Relaxed surfaces of K2HgO2 (I4/mmm)

Miller indices refer to the conventional cell with roughly a = 3.9 Å, c = 13.9 Å. A slab's termination, or an adsorbate's site, needn't be the most stable one. Unless it was free, the lattice is the bulk crystal's, which may come from another functional.

A (110) slab (6 Hg, 12 K and 12 O atoms), relaxed in r2SCAN+D4:
30
Lattice="5.4844 0 0 -2.7422 6.9683 0 0 0 29.2709" pbc="T T F"
Hg 0 0 7.814
O 0 1.968 7.826
K 2.742 2.411 7.779
K 0 4.557 7.779
O 2.742 5.001 7.826
Hg 2.742 0 10.5
O 2.742 1.969 10.5
K 0 2.361 10.536
K 2.742 4.607 10.536
O 0 4.999 10.5
Hg 0 0 13.275
O 0 1.967 13.274
K 2.742 2.368 13.258
K 0 4.601 13.258
O 2.742 5.001 13.274
Hg 2.742 0 15.996
O 2.742 1.967 15.997
K 0 2.368 16.013
K 2.742 4.601 16.013
O 0 5.001 15.997
K 2.742 2.361 18.735
K 0 4.607 18.735
Hg 0 0 18.771
O 0 1.969 18.771
O 2.742 4.999 18.771
O 2.742 1.968 21.445
O 0 5.001 21.445
Hg 2.742 0 21.457
K 0 2.411 21.492
K 2.742 4.557 21.492

A (001) slab (2 Hg, 4 K and 4 O atoms), relaxed in r2SCAN+D4:
10
Lattice="3.878 0 0 0 3.878 0 0 0 27.2654" pbc="T T F"
K 0 0 7.783
O 1.939 1.939 8.175
Hg 1.939 1.939 10.146
O 1.939 1.939 12.115
K 0 0 12.518
K 1.939 1.939 14.748
O 0 0 15.15
Hg 0 0 17.12
O 0 0 19.09
K 1.939 1.939 19.482

A (211) slab (6 Hg, 12 K and 12 O atoms), relaxed in r2SCAN+D4:
30
Lattice="7.4885 0 0 -3.0124 8.1315 0 0 0 25.3012" pbc="T T F"
K 1.32 3.499 7.759
O 3.604 4.403 8.263
Hg 5.481 4.932 8.398
O -0.129 5.514 8.591
K 2.244 6.486 9.034
K -0.685 8.018 9.536
O 4.709 0.786 10.03
Hg 6.537 1.489 10.019
O 0.909 2.154 10.037
K 3.35 3.086 10.614
K 0.215 4.685 11.199
O 2.644 5.632 11.637
Hg 4.492 6.293 11.802
O -1.151 6.962 11.973
K 1.274 7.859 12.481
K 1.193 1.377 12.821
O 3.619 2.275 13.328
Hg 5.464 2.944 13.499
O -0.176 3.605 13.664
K 2.253 4.552 14.103
K -0.882 6.151 14.687
O 0.772 0.319 15.271
O 1.559 7.083 15.264
Hg 3.419 7.747 15.282
K 3.153 1.219 15.765
K 0.224 2.751 16.267
O 2.596 3.723 16.71
Hg 4.475 4.305 16.903
O -1.136 4.834 17.038
K 1.147 5.738 17.542
